Relaxed structures: Pm-3m BaZrO3(100) on R-3m CuCrO2(1-102)

2 cells of BaZrO3(100) on 2 of CuCrO2(1-102), with [01-1] along [11-20]; the film is strained by +0.5% and +0.1% in the plane and +0.1% along its normal. The learned potential PET-MAD placed the film on the substrate, for up to three pairs of terminations. DFT then relaxed up to 6 Å on each side of the interface, with the rest of the substrate held and the rest of the film rigid, and the same atoms of each slab alone.

The interface (10 Ba, 16 Cr, 16 Cu, 62 O and 10 Zr atoms), relaxed in r2SCAN+rVV10:
114
Lattice="5.9385 0 0 0 5.962 0 0 0 51.84" pbc="T T F"
O 0.002 3.904 6.555
O 2.971 3.904 6.555
Cr 1.486 2.896 7.144
Cr 4.455 2.896 7.144
Cu 0.001 5.671 7.125
Cu 2.971 5.671 7.125
O 2.968 1.534 7.519
O 5.937 1.534 7.519
O 1.485 3.154 9.061
O 4.454 3.154 9.061
Cr 2.968 1.928 9.502
Cr 5.938 1.928 9.502
Cu 1.486 4.929 9.554
Cu 4.455 4.929 9.554
O 1.484 0.74 10.035
O 4.453 0.74 10.035
O 0 2.414 11.446
O 2.969 2.414 11.446
Cr 1.485 1.199 11.961
Cr 4.454 1.199 11.961
Cu 0 4.18 11.961
Cu 2.969 4.18 11.961
O 0 5.946 12.475
O 2.969 5.946 12.475
O 1.485 1.718 13.878
O 4.454 1.718 13.878
Cr 0 0.502 14.392
Cr 2.969 0.502 14.392
Cu 1.485 3.484 14.392
Cu 4.454 3.484 14.392
O 1.485 5.25 14.907
O 4.454 5.25 14.907
O 0 1.021 16.309
O 2.969 1.021 16.309
Cu 0 2.787 16.824
Cu 2.969 2.787 16.824
Cr 1.485 5.768 16.824
Cr 4.454 5.768 16.824
O 0 4.553 17.339
O 2.969 4.553 17.339
O 1.485 0.324 18.741
O 4.454 0.324 18.741
Cu 1.485 2.09 19.256
Cu 4.454 2.09 19.256
Cr 0 5.071 19.256
Cr 2.969 5.071 19.256
O 1.485 3.859 19.784
O 4.454 3.858 19.754
O 0.002 5.572 21.171
O 2.967 5.572 21.171
Cu 0.006 1.385 21.646
Cu 2.963 1.385 21.646
Cr 4.454 4.345 21.681
Cr 1.485 4.358 21.698
O 0.007 3.153 22.166
O 2.963 3.153 22.166
O 4.454 4.771 23.605
O 1.485 4.839 23.721
Cu 4.455 0.595 23.823
Cu 1.485 0.699 23.811
Cr 0.021 3.548 24.122
Cr 2.949 3.548 24.122
O 4.455 2.318 24.388
O 1.485 2.37 24.408
O 2.984 3.89 26.145
O 5.925 3.89 26.145
Zr 1.486 5.358 26.416
Zr 4.455 2.234 26.472
O 2.973 0.85 26.725
O 0 0.85 26.726
Ba 1.486 2.35 28.438
O 1.486 5.087 28.419
Ba 4.455 5.293 28.44
O 4.455 2.616 28.49
O 0 0.853 30.482
O 2.963 0.862 30.482
Zr 4.455 2.361 30.564
O 0.011 3.838 30.648
O 2.972 3.848 30.649
Zr 1.486 5.309 30.561
Ba 1.486 2.353 32.646
O 4.456 2.353 32.646
O 1.486 5.334 32.646
Ba 4.456 5.334 32.646
O 0.002 0.862 34.745
O 2.971 0.862 34.745
Zr 4.456 2.353 34.745
O 0.002 3.843 34.745
O 2.971 3.843 34.745
Zr 1.486 5.334 34.745
Ba 1.486 2.353 36.843
O 4.456 2.353 36.843
O 1.486 5.334 36.843
Ba 4.456 5.334 36.843
O 0.002 0.862 38.942
O 2.971 0.862 38.942
Zr 4.456 2.353 38.942
O 0.002 3.843 38.942
O 2.971 3.843 38.942
Zr 1.486 5.334 38.942
Ba 1.49 2.354 41.004
O 4.456 2.35 41.027
O 1.487 5.331 41.027
Ba 4.459 5.335 41.004
O 2.971 0.86 43.15
O 5.937 0.858 43.149
O 0.001 3.841 43.15
O 2.968 3.839 43.149
Zr 4.458 2.353 43.177
Zr 1.489 5.334 43.177
Ba 1.496 2.36 45.058
Ba 4.465 5.341 45.058
O 4.449 2.344 45.214
O 1.48 5.325 45.214

The strained slab of Pm-3m BaZrO3(100) alone (10 Ba, 30 O and 10 Zr atoms), relaxed in r2SCAN+rVV10:
50
Lattice="5.9385 0 0 0 5.962 0 0 0 32" pbc="T T F"
O 0.004 0.872 6.621
O 2.975 0.872 6.618
Zr 4.456 2.365 6.646
O 0.006 3.853 6.618
O 2.974 3.853 6.621
Zr 1.487 5.346 6.646
Ba 1.488 2.368 8.547
Ba 4.458 5.349 8.547
O 4.459 2.363 8.624
O 1.49 5.344 8.624
O 0 0.872 10.734
O 2.973 0.873 10.732
Zr 4.455 2.365 10.742
O 0.003 3.854 10.732
O 2.969 3.853 10.734
Zr 1.486 5.346 10.742
Ba 1.488 2.366 12.813
O 4.457 2.366 12.813
O 1.488 5.347 12.813
Ba 4.457 5.347 12.813
O 0.003 0.876 14.912
O 2.972 0.876 14.912
Zr 4.457 2.366 14.912
O 0.003 3.857 14.912
O 2.972 3.857 14.912
Zr 1.488 5.347 14.912
Ba 1.488 2.366 17.011
O 4.457 2.366 17.011
O 1.488 5.347 17.011
Ba 4.457 5.347 17.011
O 0.003 0.876 19.11
O 2.972 0.876 19.11
Zr 4.457 2.366 19.11
O 0.003 3.857 19.11
O 2.972 3.857 19.11
Zr 1.488 5.347 19.11
Ba 1.491 2.368 21.171
O 4.457 2.364 21.195
O 1.488 5.345 21.195
Ba 4.46 5.349 21.171
O 0 0.871 23.316
O 2.972 0.874 23.318
Zr 4.459 2.367 23.345
O 0.003 3.855 23.318
O 2.969 3.852 23.316
Zr 1.49 5.348 23.345
Ba 1.497 2.373 25.226
Ba 4.466 5.354 25.226
O 4.45 2.358 25.382
O 1.481 5.339 25.382

The interface (10 Ba, 16 Cr, 16 Cu, 62 O and 10 Zr atoms), relaxed in r2SCAN+rVV10:
114
Lattice="5.9385 0 0 0 5.962 0 0 0 51.84" pbc="T T F"
O 0.002 3.904 6.534
O 2.971 3.904 6.534
Cr 1.486 2.896 7.122
Cr 4.455 2.896 7.122
Cu 0.001 5.671 7.104
Cu 2.971 5.671 7.104
O 2.968 1.534 7.498
O 5.937 1.534 7.498
O 1.485 3.154 9.039
O 4.454 3.154 9.039
Cr 2.968 1.928 9.48
Cr 5.938 1.928 9.48
Cu 1.486 4.929 9.533
Cu 4.455 4.929 9.533
O 1.484 0.74 10.014
O 4.453 0.74 10.014
O 0 2.414 11.425
O 2.969 2.414 11.425
Cr 1.485 1.199 11.939
Cr 4.454 1.199 11.939
Cu 0 4.18 11.939
Cu 2.969 4.18 11.939
O 0 5.946 12.454
O 2.969 5.946 12.454
O 1.485 1.718 13.856
O 4.454 1.718 13.856
Cr 0 0.502 14.371
Cr 2.969 0.502 14.371
Cu 1.485 3.484 14.371
Cu 4.454 3.484 14.371
O 1.485 5.25 14.886
O 4.454 5.25 14.886
O 0 1.021 16.288
O 2.969 1.021 16.288
Cu 0 2.787 16.803
Cu 2.969 2.787 16.803
Cr 1.485 5.768 16.803
Cr 4.454 5.768 16.803
O 0 4.553 17.317
O 2.969 4.553 17.317
O 1.485 0.324 18.72
O 4.454 0.324 18.72
Cu 1.485 2.09 19.235
Cu 4.454 2.09 19.235
Cr 0 5.071 19.235
Cr 2.969 5.071 19.235
O 1.471 3.86 19.743
O 4.467 3.86 19.743
O 2.969 5.538 21.144
O 0 5.583 21.164
Cu 2.969 1.336 21.584
Cu 0 1.389 21.707
Cr 1.459 4.353 21.669
Cr 4.48 4.353 21.669
O 2.969 3.114 21.98
O 0 3.159 22.238
O 1.524 4.793 23.615
O 4.415 4.793 23.616
Cr 2.97 3.41 23.82
Cu 1.641 0.657 23.867
Cu 4.298 0.657 23.868
Cr 0 3.599 24.279
O 1.516 2.373 24.521
O 4.423 2.373 24.523
O 0.002 4.026 26.282
O 2.96 0.546 26.537
Ba 0.005 0.904 26.535
Ba 2.969 3.923 26.688
O 1.476 2.364 28.441
O 4.457 2.368 28.438
Zr 2.97 0.866 28.486
Zr 0 3.872 28.504
O 1.474 5.312 28.634
O 4.468 5.318 28.628
Ba 0 0.867 30.637
O 2.969 0.894 30.636
O 5.935 3.76 30.598
Ba 2.969 3.839 30.657
Zr 2.968 0.85 32.708
O 1.484 2.34 32.708
O 4.453 2.34 32.708
Zr 5.937 3.831 32.708
O 1.484 5.321 32.708
O 4.453 5.321 32.708
O 2.968 0.85 34.806
Ba 5.937 0.85 34.806
Ba 2.968 3.831 34.806
O 5.937 3.831 34.806
Zr 2.968 0.85 36.905
O 1.484 2.34 36.905
O 4.453 2.34 36.905
Zr 5.937 3.831 36.905
O 1.484 5.321 36.905
O 4.453 5.321 36.905
O 2.968 0.85 39.004
Ba 5.937 0.85 39.004
Ba 2.968 3.831 39.004
O 5.937 3.831 39.004
Zr 2.965 0.848 41.075
O 1.484 2.338 41.083
O 4.455 2.337 41.084
Zr 5.934 3.829 41.075
O 1.486 5.319 41.084
O 4.453 5.319 41.083
O 2.972 0.847 43.193
O 0.003 3.828 43.193
Ba 5.937 0.851 43.27
Ba 2.968 3.832 43.27
Zr 2.968 0.849 45.171
O 1.486 2.337 45.196
O 4.456 2.336 45.2
Zr 5.937 3.83 45.171
O 1.487 5.317 45.2
O 4.455 5.318 45.196

The strained slab of Pm-3m BaZrO3(100) alone (10 Ba, 30 O and 10 Zr atoms), relaxed in r2SCAN+rVV10:
50
Lattice="5.9385 0 0 0 5.962 0 0 0 32" pbc="T T F"
O 2.855 0.695 6.625
O 0.121 3.975 6.624
Ba 0.047 0.787 6.764
Ba 2.911 3.897 6.763
O 4.399 2.393 8.584
Zr 2.971 0.85 8.656
O 1.429 2.283 8.669
Zr 5.937 3.828 8.656
O 4.509 5.376 8.698
O 1.539 5.264 8.79
Ba 0.005 0.842 10.828
O 2.993 0.885 10.796
Ba 2.971 3.827 10.829
O 5.91 3.795 10.797
Zr 2.969 0.847 12.884
O 1.485 2.338 12.884
O 4.454 2.338 12.884
Zr 0 3.828 12.884
O 1.485 5.319 12.884
O 4.454 5.319 12.884
Ba 0 0.847 14.983
O 2.969 0.847 14.983
O 0 3.828 14.983
Ba 2.969 3.828 14.983
Zr 2.969 0.847 17.082
O 1.485 2.338 17.082
O 4.454 2.338 17.082
Zr 0 3.828 17.082
O 1.485 5.319 17.082
O 4.454 5.319 17.082
Ba 0 0.847 19.181
O 2.969 0.847 19.181
O 0 3.828 19.181
Ba 2.969 3.828 19.181
Zr 2.966 0.846 21.252
O 1.484 2.335 21.26
O 4.456 2.335 21.261
Zr 5.935 3.827 21.252
O 1.487 5.316 21.261
O 4.454 5.316 21.26
Ba -0.001 0.848 23.447
O 2.973 0.845 23.37
O 0.004 3.826 23.37
Ba 2.969 3.829 23.447
Zr 2.969 0.846 25.348
Zr 5.938 3.827 25.348
O 1.487 2.334 25.373
O 4.457 2.334 25.376
O 1.488 5.315 25.376
O 4.456 5.315 25.373
